Relaxed structures: In0.3125Ga0.6875N/In0.0625Al0.125Ga0.8125N on ZnO(10−10)

Each layer is strained to the substrate's lattice, and an alloy is one quasirandom cell.

Bulk In0.0625Al0.125Ga0.8125N, strained in its (10-10) plane (2 Al, 13 Ga, 1 In and 16 N atoms), relaxed in r2SCAN+rVV10:
32
Lattice="10.428 0 0 0 6.456 0 0 -3.228 5.5016" pbc="T T T"
N 0.665 1.574 0.946
Ga 3.898 1.608 0.923
N 5.871 1.612 0.929
Ga 9.12 1.61 0.922
Ga 3.862 4.848 0.938
Ga 9.172 4.847 0.937
N 5.803 4.843 1.03
N 0.707 4.88 0.952
Al 1.31 0.005 1.832
Ga 6.493 -0.012 1.843
N 8.467 -0.004 1.831
Ga 1.301 3.221 1.826
N 3.245 3.218 1.821
Ga 6.504 3.24 1.834
N 8.484 3.233 1.825
N 3.21 0.01 1.861
N 5.743 -0.099 3.619
N 0.701 -0.008 3.631
N 5.812 3.323 3.624
Al 3.857 -0.015 3.654
Ga 9.174 -0.015 3.658
N 0.685 3.237 3.674
Ga 3.872 3.245 3.664
Ga 9.16 3.245 3.664
Ga 1.311 -1.611 4.591
N 3.263 -1.578 4.57
Ga 6.492 -1.605 4.571
N 8.475 -1.608 4.574
Ga 1.309 1.612 4.58
N 3.286 1.58 4.556
In 6.522 1.601 4.57
N 8.646 1.61 4.576

A superlattice of the two layers (4 Al, 48 Ga, 12 In and 64 N atoms), relaxed in r2SCAN:
128
Lattice="10.428 0 0 0 6.456 0 0 0 22.6208" pbc="T T T"
N 0.606 1.738 0.837
N 5.84 1.747 0.927
N 0.69 4.731 0.858
Ga 9.111 1.647 0.976
Ga 3.901 1.657 1
In 3.837 4.802 0.963
Ga 9.168 4.805 1.005
N 5.928 4.739 1.099
In 1.261 0.034 1.882
Ga 1.259 3.206 1.893
N 8.665 0.001 1.952
N 3.398 0.104 2.046
In 6.532 0.053 1.997
Ga 6.541 3.209 2.01
N 8.481 3.22 1.971
N 3.196 3.122 2.073
N 0.535 3.24 3.67
N 0.529 6.435 3.82
Ga 3.993 0.007 3.903
Ga 3.986 3.212 3.867
N 5.944 3.209 3.898
Ga 9.056 3.231 3.857
Ga 9.071 6.443 3.892
N 5.921 0.012 4.019
In 1.263 1.633 4.811
N 3.377 1.619 4.761
In 1.328 4.816 4.822
Ga 6.567 1.613 4.884
N 8.52 1.618 4.867
N 3.454 4.828 4.874
Ga 6.513 4.841 4.879
N 8.471 4.828 4.871
N 6.023 1.528 6.725
N 5.874 4.945 6.72
N 0.627 1.516 6.815
In 3.919 1.58 6.795
Ga 9.116 1.583 6.777
N 0.597 4.93 6.784
Ga 3.946 4.864 6.8
Ga 9.111 4.858 6.76
Ga 6.559 6.448 7.728
N 8.485 6.44 7.74
In 1.271 3.245 7.828
N 8.663 3.227 7.756
In 6.54 3.252 7.791
Ga 1.262 6.429 7.762
N 3.418 3.333 7.873
N 3.214 6.338 7.852
N 0.547 6.452 9.536
N 5.934 -0.001 9.61
Ga 9.06 6.451 9.622
Ga 3.991 3.246 9.736
Ga 9.062 3.224 9.691
Ga 3.98 6.431 9.655
N 0.526 3.224 9.77
N 5.919 3.224 9.814
N 3.432 1.592 10.617
Ga 6.516 1.583 10.649
N 8.474 1.591 10.631
Ga 6.523 4.87 10.633
N 8.478 4.857 10.628
In 1.305 1.563 10.712
In 1.302 4.886 10.716
N 3.422 4.86 10.656
Ga 3.922 1.595 12.517
N 5.88 1.596 12.507
Ga 9.086 1.601 12.52
Ga 3.925 4.861 12.526
N 5.879 4.86 12.462
Ga 9.088 4.853 12.515
N 0.611 1.56 12.722
N 0.608 4.895 12.721
N 3.241 3.227 13.385
N 8.462 3.229 13.417
Ga 6.501 3.25 13.371
Ga 6.491 6.433 13.413
N 8.443 6.453 13.441
Ga 1.278 3.23 13.498
Al 1.283 6.453 13.536
N 3.2 6.455 13.455
Ga 3.86 3.249 15.247
N 5.801 3.336 15.17
N 5.728 6.345 15.186
N 0.67 3.238 15.335
Ga 9.142 3.246 15.267
N 0.685 6.446 15.313
Al 3.846 6.436 15.251
Ga 9.157 6.44 15.271
N 3.279 1.581 16.139
In 6.498 1.604 16.141
Ga 1.294 1.612 16.216
N 8.62 1.612 16.186
Ga 1.296 4.844 16.235
Ga 6.475 4.849 16.162
N 8.456 4.847 16.187
N 3.252 4.875 16.169
Ga 3.853 1.619 18.022
Ga 3.879 4.838 18.03
N 5.852 4.847 18.027
Ga 9.097 4.84 18.047
N 0.678 1.648 18.069
N 5.795 1.611 18.12
Ga 9.142 1.619 18.057
N 0.644 4.808 18.074
N 3.228 0.005 18.919
Al 1.286 3.229 18.921
N 3.189 3.223 18.943
Ga 6.472 3.22 18.942
Ga 1.276 6.455 18.945
Ga 6.483 0.013 18.96
N 8.462 0.006 18.965
N 8.441 3.225 18.957
N 5.721 3.143 20.716
N 0.663 3.212 20.687
Al 3.838 3.204 20.733
N 0.658 0.022 20.792
Ga 3.854 0.036 20.767
Ga 9.133 0.024 20.818
N 5.799 0.094 20.772
Ga 9.146 3.208 20.791
N 3.225 4.806 21.541
Ga 1.26 4.814 21.631
N 8.439 1.627 21.739
Ga 1.294 1.651 21.67
N 3.254 1.664 21.729
Ga 6.463 1.654 21.702
In 6.522 4.813 21.718
N 8.641 4.834 21.742
